Relaxed point defects in Al3In2Cu5O10 (Cmcm)

Each is one defect in a periodic cell, named by the atoms that it adds and removes. Nearby atoms may have rearranged, and its site needn't be the most stable one. Unless it was free, the lattice is the bulk crystal's, which may come from another functional.

O in place of one Cu atom (Al18Cu29In12O61, charge -3), loosely relaxed in r2SCAN:
120
Lattice="7.5473 7.9164 0 7.5473 -7.9164 0 0 0 -11.4021" pbc="T T T"
Al 7.548 -7.852 -11.386
Al 7.548 -2.605 -11.396
In 5.98 0.047 -11.369
In 9.116 0.047 -11.372
Al 4.54 2.686 -11.393
Al 7.547 2.697 -11.398
Al 10.556 2.686 -11.397
In 6.001 -5.263 -11.269
In 9.095 -5.263 -11.267
O 1.558 -0.704 -10.479
O 13.538 -0.708 -10.479
O 7.547 4.311 -10.46
O 7.547 -6.313 -10.366
O 6.032 -3.295 -10.376
O 9.064 -3.295 -10.374
O 4.369 -0.953 -10.409
O 7.548 -1.003 -10.378
O 10.725 -0.952 -10.407
O 3.25 1.688 -10.382
O 11.847 1.688 -10.382
O 6.055 1.984 -10.402
O 9.04 1.986 -10.405
O 10.73 4.348 -10.436
O 4.368 4.351 -10.434
Cu 13.284 -0.781 -8.61
Cu 1.815 -0.745 -8.611
Cu 10.728 4.341 -8.576
Cu 4.386 4.36 -8.571
Cu 7.532 4.418 -8.569
Cu 5.99 -3.291 -8.518
Cu 9.106 -3.291 -8.518
Cu 7.549 -1.074 -8.543
Cu 4.379 -0.968 -8.53
Cu 10.718 -0.969 -8.529
Cu 3.319 1.61 -8.524
Cu 11.775 1.617 -8.525
Cu 6.093 2.041 -8.534
Cu 9.003 2.04 -8.537
O 7.559 6.434 -7.978
O 7.546 -6.418 -6.743
O 6.051 -3.42 -6.671
O 9.047 -3.42 -6.671
O 7.549 -1.103 -6.712
O 4.47 -1.008 -6.665
O 10.628 -1.007 -6.665
O 1.858 -0.574 -6.715
O 13.243 -0.591 -6.714
O 3.326 1.693 -6.678
O 11.775 1.689 -6.68
O 6.077 1.933 -6.679
O 9.02 1.934 -6.681
O 7.542 4.183 -6.689
O 4.341 4.32 -6.711
O 10.761 4.314 -6.716
Al 7.548 7.636 -6.595
In 5.969 5.361 -5.812
In 9.126 5.366 -5.846
In 5.998 -5.413 -5.73
In 9.099 -5.414 -5.734
Al 4.578 -2.673 -5.679
Al 7.548 -2.713 -5.672
Al 10.519 -2.674 -5.678
In 6.036 -0.004 -5.714
In 9.063 -0.004 -5.712
Al 4.573 2.678 -5.689
Al 7.549 2.679 -5.677
Al 10.524 2.677 -5.689
Al 3.135 0.04 -5.605
Al 11.963 0.038 -5.61
O 7.553 6.505 -4.967
O 4.362 -4.309 -4.7
O 7.549 -4.305 -4.669
O 10.735 -4.308 -4.697
O 6.08 -1.947 -4.681
O 9.016 -1.947 -4.682
O 3.258 -1.689 -4.701
O 11.834 -1.685 -4.694
O 4.508 1.003 -4.673
O 10.59 1.006 -4.674
O 7.55 1.081 -4.658
O 6.033 3.433 -4.705
O 9.064 3.438 -4.712
O 1.851 0.809 -4.565
O 13.248 0.802 -4.568
Cu 7.557 6.621 -3.062
Cu 3.225 -1.673 -2.869
Cu 11.859 -1.667 -2.864
Cu 5.985 3.393 -2.869
Cu 9.11 3.403 -2.874
Cu 4.414 -4.322 -2.841
Cu 7.549 -4.259 -2.821
Cu 10.681 -4.323 -2.839
Cu 6.059 -1.931 -2.835
Cu 9.037 -1.933 -2.835
Cu 1.679 0.831 -2.792
Cu 13.418 0.823 -2.794
Cu 4.45 1.017 -2.829
Cu 10.648 1.019 -2.831
Cu 7.548 1.095 -2.826
O 7.55 6.417 -1.155
O 4.389 -4.281 -0.976
O 10.708 -4.28 -0.973
O 7.548 -4.199 -0.971
O 6.057 -1.879 -0.983
O 9.039 -1.879 -0.983
O 3.244 -1.626 -1.025
O 11.851 -1.625 -1.022
O 1.543 0.789 -0.973
O 13.552 0.786 -0.972
O 4.371 1.02 -0.982
O 10.724 1.022 -0.984
O 7.548 1.085 -0.992
O 6.024 3.389 -1.021
O 9.071 3.391 -1.022
In 5.992 5.342 -0.098
In 9.105 5.344 -0.091
Al 4.553 -2.608 -0.004
Al 10.543 -2.607 -0.001
Al 3.015 0.04 -0.004
Al 12.079 0.04 -0.002

O in place of one Cu atom (Al18Cu29In12O61, charge -2, atomic moments summing to 1 μB), loosely relaxed in r2SCAN:
120
Lattice="7.5473 7.9164 0 7.5473 -7.9164 0 0 0 -11.4021" pbc="T T T"
Al 7.549 -7.855 -11.388
Al 4.556 -2.617 -11.4
Al 7.549 -2.61 -11.396
Al 10.542 -2.616 -11.399
In 5.984 0.042 -11.381
In 9.114 0.042 -11.38
Al 4.543 2.682 -11.395
Al 7.549 2.693 -11.393
Al 10.555 2.682 -11.396
In 6 -5.268 -11.284
In 9.096 -5.269 -11.284
O 1.568 -0.71 -10.469
O 13.53 -0.711 -10.47
O 7.548 -6.318 -10.376
O 6.034 -3.304 -10.374
O 9.064 -3.304 -10.374
O 4.369 -0.954 -10.398
O 7.549 -1.007 -10.377
O 10.728 -0.953 -10.397
O 3.247 1.681 -10.38
O 11.85 1.68 -10.38
O 6.056 1.977 -10.401
O 9.042 1.978 -10.401
O 4.368 4.346 -10.423
O 7.547 4.313 -10.445
O 10.73 4.345 -10.422
Cu 1.81 -0.765 -8.602
Cu 13.287 -0.774 -8.602
Cu 10.716 4.348 -8.563
Cu 4.387 4.353 -8.562
Cu 7.543 4.44 -8.563
Cu 6.002 -3.305 -8.521
Cu 9.094 -3.305 -8.521
Cu 7.548 -1.072 -8.544
Cu 4.406 -0.976 -8.534
Cu 10.691 -0.975 -8.534
Cu 3.326 1.645 -8.531
Cu 11.771 1.647 -8.531
Cu 6.087 2.032 -8.541
Cu 9.01 2.03 -8.541
O 7.55 6.64 -8.127
O 7.548 -6.414 -6.737
O 6.052 -3.416 -6.676
O 9.045 -3.415 -6.676
O 7.548 -1.094 -6.714
O 4.465 -1 -6.677
O 10.631 -0.999 -6.678
O 1.841 -0.639 -6.72
O 13.256 -0.642 -6.72
O 3.308 1.682 -6.692
O 11.788 1.682 -6.692
O 6.077 1.95 -6.69
O 9.019 1.95 -6.69
O 4.344 4.323 -6.704
O 7.547 4.256 -6.688
O 10.754 4.321 -6.705
Al 7.548 7.652 -6.553
In 6.004 -5.402 -5.722
In 9.092 -5.402 -5.723
Al 4.588 -2.671 -5.682
Al 7.548 -2.707 -5.672
Al 10.508 -2.67 -5.682
In 6.033 0.004 -5.707
In 9.064 0.004 -5.706
Al 4.565 2.672 -5.694
Al 7.548 2.693 -5.698
Al 10.531 2.672 -5.693
In 9.144 5.35 -5.729
In 5.951 5.35 -5.723
Al 3.132 0.034 -5.622
Al 11.963 0.034 -5.623
O 7.549 6.515 -4.95
O 4.361 -4.309 -4.702
O 7.548 -4.298 -4.665
O 10.735 -4.309 -4.701
O 6.081 -1.939 -4.685
O 9.015 -1.94 -4.685
O 3.281 -1.676 -4.69
O 11.814 -1.676 -4.689
O 4.494 1.008 -4.683
O 10.603 1.009 -4.683
O 7.548 1.09 -4.669
O 6.036 3.423 -4.704
O 9.059 3.425 -4.705
O 1.826 0.784 -4.595
O 13.27 0.783 -4.596
Cu 7.551 6.627 -3.039
Cu 3.254 -1.66 -2.856
Cu 11.839 -1.658 -2.856
Cu 5.993 3.379 -2.862
Cu 9.103 3.382 -2.863
Cu 4.41 -4.324 -2.84
Cu 7.549 -4.252 -2.82
Cu 10.686 -4.324 -2.839
Cu 6.06 -1.929 -2.835
Cu 9.037 -1.929 -2.835
Cu 1.677 0.809 -2.809
Cu 13.42 0.807 -2.81
Cu 4.444 1.018 -2.835
Cu 10.652 1.018 -2.835
Cu 7.549 1.096 -2.834
O 7.55 6.411 -1.139
O 4.383 -4.286 -0.973
O 10.714 -4.285 -0.972
O 7.549 -4.203 -0.973
O 6.054 -1.884 -0.98
O 9.043 -1.884 -0.98
O 3.25 -1.629 -1.016
O 11.847 -1.628 -1.016
O 1.549 0.773 -0.982
O 13.549 0.773 -0.982
O 4.374 1.018 -0.985
O 10.723 1.018 -0.985
O 7.549 1.083 -0.997
O 6.029 3.386 -1.015
O 9.069 3.387 -1.015
In 5.988 5.336 -0.098
In 9.109 5.335 -0.093
Al 3.022 0.036 -0.015
Al 12.075 0.037 -0.015

O in place of one Al atom (Al17Cu30In12O61, charge -1), loosely relaxed in r2SCAN:
120
Lattice="7.5473 7.9164 0 7.5473 -7.9164 0 0 0 -11.4021" pbc="T T T"
In 6.052 5.342 -11.353
In 5.641 -0.024 -11.326
O 7.586 -6.336 -10.378
O 6.124 -3.535 -10.435
O 9.075 -3.427 -10.437
O 7.461 -1.08 -10.406
O 10.652 -0.987 -10.425
O 13.464 -0.679 -10.405
O 11.861 1.602 -10.424
O 9.035 1.871 -10.424
O 6.073 1.997 -10.412
O 7.624 4.238 -10.403
O 10.753 4.152 -10.423
O 4.401 4.4 -10.416
O 4.558 -1.466 -10.263
O 1.083 -0.92 -10.268
O 3.319 2.072 -10.258
O 3.666 0.611 -9.946
Cu 7.578 -6.324 -8.558
Cu 6.031 -3.382 -8.595
Cu 9.088 -3.424 -8.587
Cu 7.525 -1.071 -8.582
Cu 10.692 -0.968 -8.58
Cu 13.536 -0.684 -8.567
Cu 11.866 1.629 -8.584
Cu 9.055 1.913 -8.577
Cu 6.078 2.008 -8.57
Cu 7.622 4.247 -8.578
Cu 10.744 4.23 -8.585
Cu 4.383 4.371 -8.569
Cu 4.419 -1.19 -8.523
Cu 1.341 -0.816 -8.514
Cu 3.183 2.051 -8.447
O 7.56 -6.301 -6.719
O 9.059 -3.354 -6.719
O 6.033 -3.34 -6.73
O 4.344 -0.957 -6.695
O 7.549 -1.029 -6.735
O 10.741 -0.97 -6.721
O 1.52 -0.702 -6.686
O 13.582 -0.697 -6.713
O 3.199 1.7 -6.653
O 11.885 1.663 -6.727
O 6.04 1.941 -6.707
O 9.052 1.928 -6.713
O 7.557 4.25 -6.729
O 4.352 4.321 -6.713
O 10.747 4.302 -6.722
Al 7.551 -7.902 -5.717
In 5.969 -5.269 -5.746
In 9.112 -5.255 -5.656
Al 4.544 -2.627 -5.71
Al 7.542 -2.624 -5.731
Al 10.551 -2.618 -5.719
Al 3.004 0.011 -5.696
In 5.978 0.017 -5.71
In 9.114 0.012 -5.706
Al 12.09 0.012 -5.718
Al 10.547 2.649 -5.72
Al 4.554 2.66 -5.689
Al 7.551 2.654 -5.714
In 5.98 5.299 -5.726
In 9.124 5.288 -5.71
O 4.35 -4.292 -4.731
O 10.76 -4.258 -4.706
O 7.524 -4.214 -4.716
O 6.04 -1.911 -4.722
O 9.053 -1.915 -4.727
O 3.204 -1.652 -4.716
O 11.894 -1.637 -4.719
O 1.513 0.725 -4.723
O 13.583 0.737 -4.727
O 4.353 0.995 -4.703
O 10.749 0.992 -4.724
O 7.545 1.058 -4.686
O 6.046 3.382 -4.72
O 9.061 3.365 -4.717
O 7.541 6.333 -4.712
Cu 4.38 -4.365 -2.873
Cu 7.529 -4.223 -2.878
Cu 10.782 -4.235 -2.855
Cu 6.041 -1.954 -2.857
Cu 9.059 -1.947 -2.866
Cu 3.265 -1.784 -2.872
Cu 11.905 -1.655 -2.857
Cu 1.411 0.71 -2.887
Cu 13.539 0.69 -2.868
Cu 10.706 0.963 -2.868
Cu 4.405 1.109 -2.854
Cu 9.078 3.342 -2.855
Cu 6.069 3.428 -2.866
Cu 7.519 6.332 -2.877
Cu 7.465 1.06 -2.834
O 7.577 -4.283 -1.061
O 3.354 -1.973 -1.101
O 1.207 0.761 -1.116
O 4.466 1.262 -1.071
O 7.545 6.296 -1.068
O 4.404 -4.463 -1.029
O 10.774 -4.242 -1.012
O 6.074 -1.983 -1.02
O 9.039 -1.951 -1.017
O 11.877 -1.669 -1.011
O 13.498 0.648 -1.025
O 10.665 0.924 -1.023
O 7.427 1.022 -1.006
O 9.069 3.334 -1.017
O 6.117 3.481 -1.023
In 9.184 -5.414 -0.146
Al 4.599 -2.811 -0.052
Al 4.658 2.762 -0.074
In 6.023 -5.394 -0.025
Al 7.54 -2.694 -0.017
Al 10.54 -2.635 -0.011
In 8.98 -0.028 -0.037
Al 12.009 -0.03 -0.023
Al 10.529 2.582 -0.026
Al 7.562 2.651 -0.018
In 9.242 5.394 -0.003
Al 7.536 7.884 -0.006

O in place of one Al atom (Al17Cu30In12O61, charge -3), loosely relaxed in r2SCAN:
120
Lattice="7.5473 7.9164 0 7.5473 -7.9164 0 0 0 -11.4021" pbc="T T T"
Al 7.558 -2.694 -11.388
Al 10.539 -2.631 -11.394
In 8.977 -0.026 -11.366
Al 12.014 -0.025 -11.373
Al 7.546 2.639 -11.389
Al 10.549 2.569 -11.368
Al 4.608 2.753 -11.396
In 6.039 5.346 -11.374
Al 4.65 -2.833 -11.302
In 9.207 5.35 -11.273
O 6.132 -3.54 -10.375
O 9.077 -3.38 -10.403
O 7.433 -1.075 -10.404
O 10.668 -0.982 -10.383
O 13.505 -0.701 -10.376
O 11.887 1.596 -10.37
O 6.075 1.939 -10.407
O 9.039 1.88 -10.369
O 4.407 4.413 -10.399
O 7.562 -6.346 -10.339
O 4.51 -1.334 -10.302
O 1.215 -0.821 -10.302
O 3.357 1.923 -10.347
O 10.782 4.144 -10.339
O 7.594 4.234 -10.341
Cu 9.078 -3.351 -8.563
Cu 7.458 -1.072 -8.576
Cu 3.235 1.794 -8.571
Cu 6.052 1.949 -8.572
Cu 4.387 4.358 -8.556
Cu 7.501 -6.322 -8.527
Cu 6.062 -3.441 -8.527
Cu 4.449 -1.113 -8.539
Cu 10.707 -0.977 -8.538
Cu 1.387 -0.751 -8.528
Cu 13.538 -0.712 -8.533
Cu 11.912 1.642 -8.524
Cu 9.057 1.923 -8.524
Cu 7.566 4.232 -8.519
Cu 10.767 4.212 -8.506
O 7.51 -6.298 -6.69
O 6.031 -3.355 -6.666
O 9.052 -3.33 -6.698
O 4.364 -0.962 -6.709
O 7.543 -1.033 -6.719
O 10.741 -0.963 -6.68
O 1.491 -0.711 -6.694
O 13.57 -0.707 -6.674
O 3.182 1.694 -6.732
O 11.887 1.671 -6.659
O 9.055 1.941 -6.662
O 6.055 1.951 -6.707
O 4.351 4.326 -6.696
O 7.552 4.254 -6.676
O 10.747 4.295 -6.653
Al 2.996 0.03 -5.77
Al 7.542 -7.899 -5.698
In 9.112 -5.254 -5.721
Al 4.542 -2.617 -5.684
Al 7.542 -2.623 -5.691
Al 10.542 -2.622 -5.693
In 5.977 0.021 -5.713
In 9.107 0.013 -5.693
Al 12.083 0.013 -5.677
Al 4.544 2.664 -5.731
Al 7.54 2.657 -5.676
Al 10.544 2.652 -5.654
In 5.971 5.296 -5.675
In 9.113 5.293 -5.671
In 5.965 -5.261 -5.644
O 3.193 -1.621 -4.768
O 1.514 0.745 -4.756
O 4.344 1.024 -4.784
O 4.339 -4.278 -4.656
O 10.741 -4.271 -4.717
O 7.558 -4.216 -4.678
O 6.039 -1.902 -4.695
O 9.048 -1.903 -4.698
O 11.881 -1.643 -4.687
O 13.572 0.724 -4.687
O 10.733 0.988 -4.675
O 7.537 1.054 -4.677
O 6.031 3.375 -4.699
O 9.049 3.37 -4.664
O 7.54 6.344 -4.68
Cu 3.314 -1.082 -3.024
Cu 1.375 0.796 -2.911
Cu 4.449 1.211 -2.946
Cu 4.4 -4.395 -2.801
Cu 7.615 -4.245 -2.828
Cu 10.744 -4.241 -2.849
Cu 6.046 -1.985 -2.826
Cu 9.059 -1.918 -2.832
Cu 11.887 -1.652 -2.823
Cu 13.524 0.68 -2.829
Cu 10.687 0.96 -2.811
Cu 7.5 1.059 -2.822
Cu 9.058 3.325 -2.794
Cu 6.051 3.406 -2.824
Cu 7.545 6.338 -2.84
O 3.512 -0.783 -1.26
O 1.057 0.9 -1.158
O 4.595 1.416 -1.184
O 3.336 -2.279 -1.089
O 4.412 -4.492 -0.957
O 7.622 -4.275 -1.003
O 10.758 -4.191 -1.006
O 6.067 -2.04 -0.986
O 9.04 -1.916 -0.986
O 11.872 -1.647 -0.979
O 13.463 0.627 -0.99
O 10.657 0.926 -0.961
O 7.464 1.022 -0.996
O 6.145 3.505 -0.973
O 7.592 6.296 -1.024
O 9.08 3.335 -0.947
In 5.599 -0.029 -0.097
In 6.064 -5.399 -0.041
In 9.247 -5.432 -0.021
Al 7.554 7.899 -0.002

O in place of one Al atom (Al17Cu30In12O61, charge -5), loosely relaxed in r2SCAN:
120
Lattice="7.5473 7.9164 0 7.5473 -7.9164 0 0 0 -11.4021" pbc="T T T"
Al 7.608 -2.707 -11.361
Al 10.53 -2.62 -11.376
O 2.727 0.037 -11.355
In 4.964 0.022 -11.391
Al 4.711 2.922 -11.388
In 2.005 -1.971 -11.28
In 6.203 5.416 -11.229
O 10.747 4.22 -10.454
O 7.614 -6.37 -10.355
O 6.167 -3.616 -10.42
O 9.116 -3.376 -10.383
O 10.579 -0.932 -10.405
O 13.313 -0.6 -10.383
O 11.855 1.671 -10.433
O 9.044 1.891 -10.41
O 6.092 1.952 -10.447
O 7.688 4.202 -10.361
O 4.486 4.557 -10.389
O 7.46 -1.132 -10.342
O 4.578 -1.558 -10.204
O 3.531 2.227 -10.194
O 8.155 6.854 -10.087
Cu 6.093 -3.496 -8.577
Cu 9.114 -3.374 -8.567
Cu 7.533 -1.102 -8.554
Cu 10.667 -0.96 -8.569
Cu 13.456 -0.649 -8.55
Cu 11.897 1.669 -8.599
Cu 9.073 1.913 -8.578
Cu 6.085 1.963 -8.606
Cu 7.65 4.206 -8.562
Cu 10.747 4.22 -8.606
Cu 4.401 4.391 -8.555
Cu 7.538 -6.316 -8.547
Cu 4.496 -1.224 -8.47
Cu 3.322 1.89 -8.477
Cu 1.193 -0.827 -8.438
O 7.558 -6.318 -6.699
O 6.063 -3.367 -6.698
O 9.081 -3.354 -6.687
O 7.573 -1.054 -6.701
O 4.385 -0.978 -6.666
O 10.76 -0.984 -6.695
O 1.541 -0.717 -6.654
O 13.589 -0.717 -6.687
O 3.213 1.663 -6.666
O 11.907 1.653 -6.716
O 6.064 1.931 -6.713
O 9.074 1.915 -6.706
O 7.562 4.235 -6.706
O 4.361 4.301 -6.686
O 10.767 4.285 -6.725
In 5.984 -5.282 -5.7
In 9.141 -5.266 -5.694
Al 4.57 -2.647 -5.707
Al 7.567 -2.643 -5.692
Al 10.57 -2.636 -5.688
Al 0.013 0 -5.699
Al 3.031 0 -5.705
In 6.015 -0.001 -5.704
In 9.139 -0.001 -5.699
Al 12.099 0 -5.704
Al 4.571 2.646 -5.705
Al 7.566 2.638 -5.711
Al 10.567 2.636 -5.725
In 5.982 5.28 -5.698
In 9.142 5.263 -5.709
O 4.358 -4.301 -4.726
O 10.77 -4.287 -4.688
O 7.564 -4.237 -4.69
O 6.063 -1.933 -4.695
O 9.077 -1.921 -4.7
O 3.215 -1.663 -4.746
O 11.906 -1.652 -4.691
O 1.543 0.715 -4.748
O 13.589 0.714 -4.716
O 4.382 0.975 -4.747
O 10.762 0.985 -4.713
O 7.571 1.051 -4.7
O 9.081 3.35 -4.72
O 6.062 3.362 -4.705
O 7.56 6.317 -4.7
Cu 1.213 0.826 -2.958
Cu 4.392 -4.386 -2.858
Cu 3.323 -1.875 -2.933
Cu 13.466 0.652 -2.854
Cu 4.484 1.222 -2.942
Cu 7.658 -4.224 -2.83
Cu 10.759 -4.216 -2.807
Cu 6.099 -1.968 -2.802
Cu 9.079 -1.926 -2.828
Cu 11.899 -1.664 -2.808
Cu 10.67 0.958 -2.84
Cu 7.515 1.087 -2.846
Cu 9.105 3.357 -2.842
Cu 6.095 3.492 -2.825
Cu 7.558 6.316 -2.85
O 8.19 -6.864 -1.303
O 3.543 -2.171 -1.21
O 4.574 1.568 -1.214
O 7.436 1.107 -1.054
O 4.472 -4.537 -1.023
O 7.704 -4.234 -1.024
O 10.758 -4.2 -0.964
O 6.113 -1.972 -0.964
O 9.05 -1.903 -0.996
O 11.863 -1.661 -0.977
O 13.322 0.609 -1.021
O 10.582 0.93 -1.004
O 9.101 3.34 -1.031
O 6.171 3.62 -0.981
O 7.637 6.375 -1.041
In 6.173 -5.41 -0.16
In 9.497 -5.849 -0.085
Al 4.721 -2.906 -0.032
In 8.848 -0.004 -0.006
Al 11.889 -0.001 -0.005
Al 14.936 0.006 -0.003
Al 10.514 2.63 -0.033
Al 7.6 2.698 -0.045

O in place of one Al atom (Al17Cu30In12O61, charge -2, atomic moments summing to 1 μB), loosely relaxed in r2SCAN:
120
Lattice="7.5473 7.9164 0 7.5473 -7.9164 0 0 0 -11.4021" pbc="T T T"
Al 7.558 -2.695 -11.39
Al 10.538 -2.634 -11.394
In 8.987 -0.023 -11.362
Al 12.015 -0.022 -11.375
Al 7.547 2.643 -11.387
Al 10.546 2.576 -11.371
Al 4.603 2.748 -11.392
In 6.032 5.343 -11.365
Al 4.646 -2.825 -11.317
In 9.194 5.349 -11.27
O 6.124 -3.527 -10.38
O 9.074 -3.381 -10.406
O 7.433 -1.072 -10.406
O 10.67 -0.982 -10.385
O 13.502 -0.697 -10.381
O 11.883 1.607 -10.374
O 6.076 1.938 -10.405
O 9.039 1.887 -10.371
O 10.776 4.167 -10.356
O 4.401 4.406 -10.401
O 7.559 -6.347 -10.344
O 4.484 -1.324 -10.319
O 1.211 -0.824 -10.303
O 3.356 1.917 -10.345
O 7.586 4.231 -10.34
Cu 9.08 -3.352 -8.564
Cu 7.469 -1.077 -8.577
Cu 3.243 1.783 -8.567
Cu 6.05 1.954 -8.568
Cu 4.38 4.351 -8.556
Cu 7.511 -6.33 -8.529
Cu 6.06 -3.435 -8.53
Cu 4.425 -1.128 -8.547
Cu 10.708 -0.979 -8.539
Cu 1.391 -0.756 -8.526
Cu 13.538 -0.708 -8.536
Cu 11.906 1.648 -8.527
Cu 9.06 1.929 -8.524
Cu 7.566 4.232 -8.517
Cu 10.766 4.226 -8.513
O 7.521 -6.305 -6.691
O 6.033 -3.354 -6.666
O 9.055 -3.334 -6.697
O 4.356 -0.971 -6.707
O 7.548 -1.038 -6.722
O 10.743 -0.966 -6.679
O 1.496 -0.717 -6.688
O 13.572 -0.707 -6.676
O 3.192 1.684 -6.723
O 11.885 1.671 -6.661
O 9.054 1.94 -6.661
O 6.05 1.951 -6.702
O 4.347 4.32 -6.694
O 7.553 4.251 -6.673
O 10.745 4.302 -6.652
Al 2.996 0.025 -5.773
Al 7.54 -7.905 -5.7
In 5.969 -5.266 -5.658
In 9.113 -5.257 -5.728
Al 4.545 -2.621 -5.683
Al 7.545 -2.626 -5.694
Al 10.543 -2.624 -5.694
In 5.982 0.015 -5.737
In 9.108 0.011 -5.695
Al 12.085 0.011 -5.68
Al 4.544 2.663 -5.732
Al 7.542 2.654 -5.675
Al 10.544 2.651 -5.658
In 5.97 5.294 -5.688
In 9.115 5.292 -5.665
O 4.352 1.013 -4.763
O 4.342 -4.279 -4.659
O 10.741 -4.282 -4.708
O 7.558 -4.22 -4.677
O 6.036 -1.899 -4.691
O 9.049 -1.906 -4.694
O 3.2 -1.609 -4.729
O 11.883 -1.648 -4.685
O 1.519 0.737 -4.745
O 13.576 0.723 -4.686
O 7.532 1.048 -4.673
O 10.735 0.987 -4.675
O 6.028 3.371 -4.69
O 9.049 3.368 -4.661
O 7.538 6.339 -4.678
Cu 3.357 -1.036 -2.987
Cu 1.367 0.771 -2.909
Cu 4.483 1.233 -2.939
Cu 4.405 -4.407 -2.807
Cu 7.605 -4.243 -2.83
Cu 10.74 -4.235 -2.848
Cu 6.054 -1.99 -2.83
Cu 9.06 -1.915 -2.832
Cu 11.889 -1.649 -2.824
Cu 13.515 0.679 -2.831
Cu 10.688 0.96 -2.813
Cu 7.509 1.053 -2.822
Cu 9.058 3.325 -2.795
Cu 6.057 3.411 -2.823
Cu 7.519 6.325 -2.842
O 3.519 -0.75 -1.234
O 1.071 0.887 -1.16
O 4.588 1.387 -1.175
O 3.319 -2.242 -1.144
O 4.406 -4.472 -0.964
O 7.617 -4.277 -1.008
O 10.756 -4.203 -1.012
O 6.061 -2.03 -0.995
O 9.038 -1.917 -0.988
O 11.87 -1.649 -0.983
O 13.466 0.634 -0.994
O 10.659 0.932 -0.966
O 7.469 1.022 -0.997
O 9.076 3.346 -0.95
O 6.135 3.496 -0.977
O 7.584 6.292 -1.029
In 5.641 -0.022 -0.053
In 6.057 -5.392 -0.032
In 9.241 -5.434 -0.008
Al 7.547 7.898 -0.001

O in place of one Al atom (Al17Cu30In12O61, charge -4, atomic moments summing to 0.9 μB), loosely relaxed in r2SCAN:
120
Lattice="7.5473 7.9164 0 7.5473 -7.9164 0 0 0 -11.4021" pbc="T T T"
Al 7.574 -2.684 -11.384
Al 10.535 -2.647 -11.397
Al 4.619 2.757 -11.393
In 9.288 5.571 -11.366
O 1.876 -0.036 -11.342
In 6.081 5.385 -11.277
O 7.528 -6.338 -10.351
O 6.102 -3.504 -10.43
O 9.081 -3.384 -10.402
O 7.465 -1.055 -10.387
O 10.62 -0.958 -10.404
O 13.34 -0.636 -10.384
O 11.849 1.674 -10.422
O 9.05 1.902 -10.417
O 6.107 1.952 -10.405
O 7.636 4.201 -10.402
O 10.753 4.244 -10.415
O 4.419 4.448 -10.395
O 4.506 -1.286 -10.315
O 3.401 2.053 -10.247
O 8.144 6.695 -9.977
Cu 6.063 -3.436 -8.583
Cu 9.117 -3.367 -8.571
Cu 7.524 -1.073 -8.565
Cu 10.717 -0.97 -8.562
Cu 13.505 -0.681 -8.56
Cu 11.922 1.668 -8.584
Cu 9.085 1.935 -8.573
Cu 6.091 1.972 -8.565
Cu 7.649 4.24 -8.578
Cu 4.391 4.349 -8.554
Cu 10.762 4.263 -8.577
Cu 7.509 -6.329 -8.542
Cu 4.475 -1.11 -8.54
Cu 3.31 1.826 -8.497
Cu 1.282 -0.908 -8.402
O 7.583 -6.32 -6.703
O 6.084 -3.367 -6.707
O 9.104 -3.347 -6.699
O 4.413 -0.976 -6.694
O 7.595 -1.045 -6.714
O 10.79 -0.981 -6.695
O 13.623 -0.715 -6.694
O 3.264 1.661 -6.668
O 11.936 1.659 -6.709
O 6.091 1.933 -6.691
O 9.097 1.921 -6.703
O 7.601 4.239 -6.711
O 4.388 4.301 -6.687
O 10.788 4.29 -6.708
O 1.591 -0.72 -6.632
In 6.018 -5.279 -5.692
In 9.171 -5.268 -5.725
Al 4.594 -2.639 -5.719
Al 7.591 -2.642 -5.704
Al 10.595 -2.633 -5.691
Al 0.051 0.002 -5.701
Al 3.073 0.003 -5.697
In 6.03 0.002 -5.702
In 9.163 0.001 -5.705
Al 12.136 0.002 -5.706
Al 4.595 2.643 -5.685
Al 7.591 2.645 -5.703
Al 10.594 2.637 -5.717
In 6.019 5.283 -5.715
In 9.171 5.271 -5.676
O 1.587 0.726 -4.763
O 4.387 -4.299 -4.72
O 10.789 -4.285 -4.697
O 7.599 -4.236 -4.695
O 6.091 -1.93 -4.715
O 9.097 -1.917 -4.706
O 3.265 -1.659 -4.732
O 11.936 -1.654 -4.7
O 13.622 0.718 -4.715
O 4.415 0.981 -4.705
O 7.596 1.048 -4.693
O 10.79 0.984 -4.716
O 9.104 3.349 -4.706
O 6.085 3.37 -4.699
O 7.582 6.324 -4.7
Cu 1.279 0.914 -2.99
Cu 4.389 -4.345 -2.853
Cu 3.311 -1.826 -2.903
Cu 13.505 0.68 -2.851
Cu 4.47 1.111 -2.859
Cu 7.516 6.334 -2.859
Cu 10.759 -4.261 -2.827
Cu 7.654 -4.237 -2.83
Cu 6.092 -1.97 -2.842
Cu 9.085 -1.932 -2.836
Cu 11.918 -1.666 -2.825
Cu 10.716 0.973 -2.849
Cu 7.523 1.075 -2.843
Cu 6.063 3.436 -2.823
Cu 9.117 3.369 -2.834
O 8.172 -6.702 -1.397
O 3.401 -2.045 -1.152
O 4.489 1.279 -1.082
O 4.419 -4.445 -1.012
O 7.639 -4.2 -1.007
O 10.753 -4.244 -0.988
O 6.107 -1.952 -1.002
O 9.05 -1.902 -0.992
O 11.849 -1.674 -0.988
O 13.346 0.635 -1.027
O 10.622 0.961 -1.006
O 7.462 1.055 -1.02
O 9.081 3.385 -1.004
O 6.099 3.501 -0.977
O 7.535 6.341 -1.049
In 6.084 -5.383 -0.137
In 9.288 -5.572 -0.021
Al 4.621 -2.756 -0.011
Al 0.033 0.003 -0.004
In 5.704 0 -0.001
In 8.981 -0.001 -0.004
Al 11.958 0.001 -0.004
Al 10.538 2.649 -0.011
Al 7.574 2.684 -0.024
